Relaxed structures from a DFT study of the asymmetric 40.5° grain boundary (5 -14 3)/(-5 -13 6) (Σ23) in L12 Al3Sc

They can include metastable forms and reference structures, such as a clean host or a free molecule. Learned potentials proposed many of the starting structures, and made any amorphous part.

A form of the boundary (360 Al and 120 Sc atoms), relaxed in r2SCAN:
480
Lattice="13.5538 0 -0.0139 1.2322 18.6866 0.0033 -2.1425 -4.3945 33.2734" pbc="T T T"
Sc 0 0 0
Al 7.393 9.343 0
Al 11.078 5.954 0.142
Al 4.934 15.334 0.148
Al 1.225 2.584 0.248
Sc 8.62 11.949 0.299
Al 12.318 8.558 0.414
Al 6.161 17.917 0.415
Sc 2.468 5.178 0.497
Al 9.844 14.553 0.59
Al 6.164 1.82 0.655
Al 13.557 11.178 0.679
Al 3.703 7.804 0.75
Sc 11.09 17.156 0.845
Al 7.396 4.411 0.921
Al 1.244 13.784 0.95
Sc 4.947 10.411 1.045
Al 11.094 1.057 1.079
Al 8.618 7.021 1.222
Al 2.47 16.383 1.23
Sc 12.311 3.644 1.345
Al 6.173 13.023 1.355
Al 2.463 0.277 1.502
Al 9.85 9.629 1.519
Al 13.541 6.243 1.625
Al 3.702 2.843 1.702
Sc 7.389 15.623 1.664
Al 11.076 12.24 1.789
Sc 1.218 8.858 1.885
Al 8.619 18.193 1.928
Al 4.951 5.471 1.95
Al 12.322 14.838 2.048
Al 2.465 11.47 2.132
Sc 8.622 2.095 2.163
Al 6.175 8.085 2.254
Al 13.565 17.447 2.321
Al 9.852 4.694 2.435
Sc 3.707 14.072 2.434
Al 0.001 1.347 2.639
Al 7.416 10.707 2.574
Sc 11.056 7.307 2.719
Al 1.218 3.883 2.797
Al 4.922 16.661 2.751
Al 8.622 13.302 2.91
Sc 4.913 0.54 2.987
Al 2.481 6.546 2.978
Al 12.302 9.918 2.996
Al 6.161 3.139 3.215
Sc 13.545 12.517 3.236
Al 9.825 15.875 3.187
Al 3.709 9.152 3.284
Al 9.879 -0.191 3.386
Sc 7.399 5.761 3.5
Al 1.245 15.142 3.545
Al 4.943 11.74 3.588
Al 11.11 2.399 3.666
Al 8.638 8.374 3.843
Sc 2.482 17.746 3.818
Al 12.29 4.99 3.922
Al 6.191 14.375 3.937
Al 2.485 1.588 4.135
Sc 9.865 10.969 4.08
Sc 3.694 4.185 4.153
Al 13.466 7.642 4.198
Al 7.342 16.934 4.346
Al 4.916 6.816 4.445
Al 1.209 10.223 4.432
Al 11.075 13.587 4.351
Al 7.358 0.809 4.495
Sc 12.305 16.178 4.567
Al 8.581 3.464 4.729
Al 2.447 12.827 4.672
Sc 6.185 9.458 4.795
Al 12.353 0.108 4.977
Al 1.208 5.363 5.086
Al 9.823 6.057 5.051
Al 3.688 15.485 5.058
Sc 0.084 2.751 5.325
Al 7.441 12.028 5.272
Al 11.111 8.667 5.386
Al 3.663 -0.675 5.548
Sc 2.367 7.918 5.457
Al 4.995 1.852 5.574
Al 12.354 11.188 5.62
Sc 8.583 14.632 5.641
Al 9.822 17.233 5.65
Al 6.006 4.469 5.778
Al 3.703 10.467 5.84
Al 13.527 13.857 5.76
Sc 9.821 1.124 5.9
Sc 4.927 13.107 6.009
Al 11.028 3.773 6.085
Al 7.251 7.197 6.135
Al 1.199 16.503 6.135
Al 8.592 9.763 6.505
Al 2.796 2.977 6.568
Al 3.599 5.563 6.565
Sc 12.375 6.281 6.557
Al 10.083 12.343 6.603
Al 1.314 0.275 6.658
Al 5.961 15.705 6.692
Al 4.783 8.187 6.841
Al 7.351 2.193 6.902
Sc 6.21 -0.406 7.05
Al 13.59 8.894 7.05
Sc 1.313 11.498 6.989
Al 11.231 14.785 7.088
Al 2.333 14.224 7.193
Al 12.216 17.345 7.168
Sc 8.279 4.866 7.308
Al 9.767 7.506 7.493
Al 6.167 10.66 7.525
Al 1.193 4.889 7.624
Sc 12.302 1.226 7.814
Al 3.846 12.009 8.133
Al 3.824 0.998 8.176
Al 10.003 2.83 8.188
Al 5.491 5.918 8.223
Sc 11.093 10.082 8.178
Al 9.472 16.498 8.166
Al 13.477 13.723 8.392
Sc 2.566 7.369 8.465
Al 1.267 2.315 8.585
Al 12.459 4.023 8.718
Al 8.685 11.818 8.685
Sc 6.321 13.385 8.762
Al 4.028 15.092 8.934
Al 10.227 5.455 9.093
Sc 1.364 16.39 9.063
Sc 8.753 0.602 9.181
Al 7.626 7.086 9.154
Al 6.256 2.284 9.32
Al 5.126 8.588 9.346
Sc 3.671 3.838 9.436
Al 2.51 10.064 9.364
Al 11.112 12.902 9.416
Al 13.557 11.281 9.469
Al 6.46 16.225 9.509
Al 11.355 -0.668 9.57
Al 8.793 14.403 9.673
Al 2.655 -1.044 9.829
Sc 12.553 6.785 9.835
Al 1.433 5.379 10.118
Al 10.033 8.22 10.135
Al 0.181 0.374 10.181
Sc 7.543 9.741 10.191
Al 11.222 1.92 10.371
Al 8.711 3.395 10.404
Al 5.048 11.239 10.373
Sc 2.475 12.815 10.365
Al 6.352 4.871 10.488
Sc 11.261 15.685 10.459
Al 8.758 17.224 10.747
Sc 5.079 0.094 10.827
Al 3.925 6.418 10.763
Al 13.753 14.369 10.837
Al 1.344 7.995 10.924
Al 2.636 1.581 11.014
Al 12.409 9.4 10.971
Al 10 10.889 11.023
Sc 0.194 3.067 11.238
Al 7.497 12.417 11.219
Al 5.044 13.951 11.307
Al 11.286 4.57 11.416
Al 2.634 15.476 11.496
Sc 8.808 6.058 11.591
Al 6.336 7.577 11.682
Al 13.71 16.933 11.705
Al 9.934 -0.278 11.782
Al 7.526 1.239 11.791
Sc 3.829 9.093 11.832
Al 5.063 2.761 11.939
Al 1.353 10.626 11.926
Sc 12.441 12.108 12.055
Al 9.988 13.599 12.098
Al 2.66 4.218 12.213
Sc 7.514 15.095 12.248
Al 5.087 16.636 12.339
Al 0.105 5.776 12.395
Al 11.259 7.255 12.477
Sc 1.409 -0.55 12.577
Al 8.774 8.769 12.606
Al 12.469 0.921 12.727
Al 6.295 10.267 12.752
Al 3.826 11.808 12.844
Sc 9.988 2.423 12.881
Al 7.538 3.913 12.981
Al 1.382 13.274 13.024
Sc 5.101 5.42 13.149
Al 12.398 14.796 13.128
Al 9.987 16.267 13.19
Al 6.295 -0.904 13.329
Al 2.606 6.928 13.269
Sc 0.137 8.467 13.446
Al 3.86 0.611 13.48
Al 11.221 9.954 13.509
Sc 8.755 11.46 13.642
Al 1.404 2.106 13.666
Al 12.486 3.587 13.823
Al 6.295 12.968 13.792
Sc 3.853 14.488 13.922
Al 10.023 5.101 13.962
Al 7.543 6.608 14.092
Al 1.382 15.968 14.067
Sc 11.217 -1.224 14.232
Al 5.073 8.122 14.23
Al 8.75 0.26 14.326
Sc 6.313 1.773 14.429
Al 2.607 9.636 14.363
Al 0.125 11.148 14.483
Al 3.858 3.269 14.611
Al 11.212 12.635 14.594
Al 8.763 14.142 14.713
Sc 1.394 4.781 14.767
Al 12.471 6.295 14.916
Al 6.31 15.647 14.852
Al 2.638 -1.535 14.993
Sc 10.004 7.801 15.019
Al 0.153 -0.042 15.146
Al 7.533 9.311 15.161
Al 11.231 1.445 15.294
Sc 5.069 10.822 15.289
Al 8.763 2.95 15.423
Al 2.612 12.329 15.425
Al 6.307 4.446 15.559
Sc 0.132 13.825 15.558
Al 3.847 5.966 15.701
Al 11.212 15.314 15.696
Sc 7.527 -1.873 15.814
Al 1.386 7.475 15.831
Al 5.079 -0.37 15.946
Al 12.456 8.992 15.963
Sc 2.624 1.128 16.098
Al 9.981 10.492 16.089
Al 0.158 2.625 16.231
Al 7.525 12.003 16.232
Sc 11.24 4.126 16.373
Al 5.078 13.501 16.369
Al 8.769 5.637 16.502
Al 2.62 15.003 16.491
Al 12.465 -2.193 16.622
Sc 6.305 7.15 16.636
Al 9.989 -0.703 16.781
Al 3.84 8.663 16.77
Al 7.531 0.799 16.903
Sc 1.369 10.174 16.899
Al 5.085 2.298 17.04
Al 12.452 11.675 17.041
Al 2.628 3.808 17.183
Sc 9.985 13.172 17.174
Al 0.154 5.308 17.309
Al 7.53 14.67 17.326
Al 11.223 6.825 17.442
Sc 5.083 16.173 17.459
Al 1.398 -1.014 17.576
Al 8.762 8.334 17.572
Sc 12.478 0.475 17.714
Al 6.303 9.854 17.714
Al 9.997 1.971 17.847
Al 3.846 11.35 17.85
Sc 7.54 3.479 17.983
Al 1.378 12.855 17.978
Al 5.076 4.989 18.111
Al 12.456 14.342 18.127
Sc 2.605 6.499 18.253
Al 9.971 15.835 18.28
Al 6.299 -1.347 18.42
Al 0.139 8.005 18.357
Sc 11.215 9.519 18.505
Al 3.846 0.158 18.559
Al 1.397 1.665 18.678
Al 8.751 11.031 18.661
Al 12.484 3.153 18.789
Sc 6.297 12.527 18.844
Al 10.002 4.664 18.909
Al 3.859 14.041 18.946
Al 7.537 6.178 19.043
Sc 1.393 15.524 19.04
Al 11.228 -1.667 19.205
Al 5.066 7.692 19.181
Al 2.586 9.2 19.311
Sc 8.756 -0.188 19.35
Al 0.124 10.714 19.449
Al 6.314 1.333 19.48
Sc 3.854 2.84 19.631
Al 11.205 12.194 19.606
Al 1.389 4.346 19.764
Sc 12.472 5.833 19.827
Al 8.749 13.689 19.792
Al 6.314 15.204 19.943
Al 10.004 7.372 20.004
Al 2.622 -1.967 20.082
Al 0.211 -0.496 20.144
Sc 7.509 8.88 20.123
Al 11.227 1.026 20.248
Al 5.071 10.387 20.291
Al 8.783 2.492 20.428
Sc 2.622 11.877 20.391
Al 6.314 4.033 20.52
Al 0.14 13.38 20.545
Al 3.835 5.531 20.666
Sc 11.2 14.85 20.695
Al 1.35 7.045 20.795
Al 7.522 -2.336 20.934
Al 12.504 8.524 20.877
Sc 5.095 -0.795 21.024
Al 9.949 10.082 21.06
Al 2.621 0.701 21.175
Sc 0.169 2.192 21.218
Al 11.256 3.674 21.346
Al 7.546 11.539 21.333
Sc 8.781 5.207 21.44
Al 5.083 13.062 21.481
Al 2.676 14.578 21.491
Al -1.101 -2.633 21.567
Al 6.273 6.724 21.59
Sc 3.802 8.242 21.682
Al 9.975 -1.176 21.776
Al 1.324 9.73 21.856
Al 7.565 0.349 21.966
Sc 12.416 11.233 22.035
Al 5.112 1.883 22.053
Al 2.61 3.411 22.249
Al 0.2 4.9 22.301
Al 11.265 6.305 22.348
Al 9.974 12.719 22.258
Al -1.144 -0.069 22.435
Sc 7.53 14.207 22.445
Al 3.851 -2.923 22.525
Al 8.684 7.882 22.509
Sc 1.348 -1.385 22.813
Al 6.257 9.429 22.785
Sc 10.134 1.485 22.907
Al 7.561 3.061 22.899
Al 3.899 10.905 22.868
Al 1.387 12.38 22.901
Sc 5.066 4.559 23.081
Al 2.576 6.08 23.137
Al 12.429 13.926 23.091
Al 11.177 8.921 23.154
Sc 0.056 7.515 23.437
Al 9.955 15.344 23.443
Al 3.817 -0.103 23.6
Al 1.254 14.969 23.702
Al 6.15 -1.925 23.763
Al -0.948 3.019 23.803
Sc 8.938 10.462 23.836
Al 1.497 1.398 23.856
Al 10.1 4.236 23.908
Al 7.483 5.712 23.926
Al 6.353 12.016 23.952
Al 4.984 7.214 24.119
Sc 3.856 13.699 24.091
Sc 11.245 -2.09 24.209
Al 2.382 8.845 24.18
Al 8.582 -0.792 24.339
Sc 6.288 0.915 24.51
Al 3.924 2.482 24.587
Al 0.151 10.278 24.554
Al 11.342 11.985 24.688
Sc 10.043 6.931 24.807
Al -0.867 0.578 24.88
Al 7.118 8.383 25.049
Al 3.138 -2.198 25.106
Al 8.764 2.291 25.139
Sc 1.516 4.218 25.094
Al 2.606 11.471 25.084
Al 8.786 13.302 25.097
Sc 0.307 13.074 25.458
Al 11.416 9.411 25.648
Al 6.442 3.641 25.747
Al 2.842 6.795 25.78
Sc 4.33 9.434 25.964
Al 0.393 -3.045 26.104
Al 10.276 0.076 26.08
Al 1.378 -0.485 26.184
Al -0.98 5.406 26.222
Sc 6.399 14.707 26.222
Sc 11.296 2.802 26.283
Al 7.826 6.113 26.431
Al 5.259 12.107 26.37
Al 6.648 -1.405 26.581
Al 11.295 14.025 26.614
Al 2.526 1.957 26.669
Sc 0.234 8.019 26.715
Al 9.01 8.737 26.707
Al 9.813 11.323 26.705
Al 4.017 4.537 26.767
Al 11.41 -2.203 27.138
Al 5.359 7.103 27.137
Al 1.581 10.527 27.188
Sc 7.683 1.193 27.264
Al 8.906 3.833 27.432
Sc 2.788 13.176 27.372
Al -0.918 0.443 27.513
Al 6.604 9.831 27.494
Al 2.788 -2.933 27.622
Sc 4.026 -0.331 27.631
Al 0.255 3.112 27.652
Al 7.614 12.448 27.698
Al 8.946 14.975 27.724
Sc 10.243 6.382 27.815
Al 1.498 5.633 27.886
Sc 12.525 11.549 27.947
Al 5.169 2.272 28
Al 8.922 -1.185 28.215
Al 2.786 8.243 28.222
Al 11.401 8.937 28.186
Al 0.256 14.192 28.296
Sc 6.424 4.842 28.477
Al 4.028 10.836 28.543
Al 10.162 1.473 28.6
Sc 0.305 -1.878 28.706
Al 11.4 4.077 28.84
Al 7.693 7.484 28.827
Al 5.252 13.491 28.777
Al 5.267 -2.634 28.926
Al 1.534 0.713 28.921
Al -0.856 6.658 29.075
Sc 8.915 10.115 29.12
Al 10.124 12.712 29.138
Sc 2.744 3.331 29.192
Al 6.418 -0.074 29.336
Al 3.971 5.926 29.429
Al 0.32 9.31 29.351
Sc 10.128 -3.446 29.455
Al 1.499 11.901 29.606
Al 11.364 -0.842 29.728
Al 7.666 2.56 29.685
Sc 5.21 8.539 29.772
Al 2.73 14.492 29.886
Sc -0.936 1.783 30.036
Al 8.901 5.148 29.988
Al 2.784 -1.575 30.086
Al 6.448 11.161 30.057
Al 0.307 4.383 30.276
Al 10.128 7.754 30.294
Sc 7.697 13.761 30.285
Al 3.987 0.998 30.362
Al 7.688 -2.361 30.521
Al 11.391 10.417 30.476
Sc 1.553 6.993 30.553
Al 12.609 12.953 30.634
Al 5.193 3.593 30.698
Sc 8.902 0.228 30.838
Al 2.757 9.606 30.837
Al -0.956 -3.147 30.951
Al 6.435 6.215 31.018
Al 10.144 2.831 31.141
Sc 3.987 12.205 31.109
Al 0.287 -0.538 31.225
Al 3.99 -3.893 31.344
Al 7.658 8.829 31.322
Sc 11.391 5.442 31.387
Al 1.534 2.06 31.483
Sc 5.22 -1.323 31.608
Al -0.932 8.057 31.648
Al 8.907 11.457 31.57
Al 2.759 4.671 31.754
Al 10.146 14.023 31.771
Al 6.436 1.277 31.917
Sc 0.299 10.656 31.928
Al 10.139 -2.082 32.042
Al 3.991 7.279 32.05
Sc 7.663 3.889 32.228
Al 1.515 13.243 32.194
Al 11.366 0.516 32.322
Sc 1.519 -2.856 32.427
Al 5.214 9.89 32.351
Al 8.907 6.496 32.522
Al -0.948 3.122 32.593
Al 6.445 12.481 32.617
Al 2.765 -0.253 32.682
Sc 10.141 9.122 32.775
Al 6.448 -3.616 32.857
Al 0.291 5.742 32.858
Sc 3.989 2.351 32.973
Al 11.385 11.716 33.024
Al 7.675 -1.034 33.124
Al 1.531 8.346 33.13
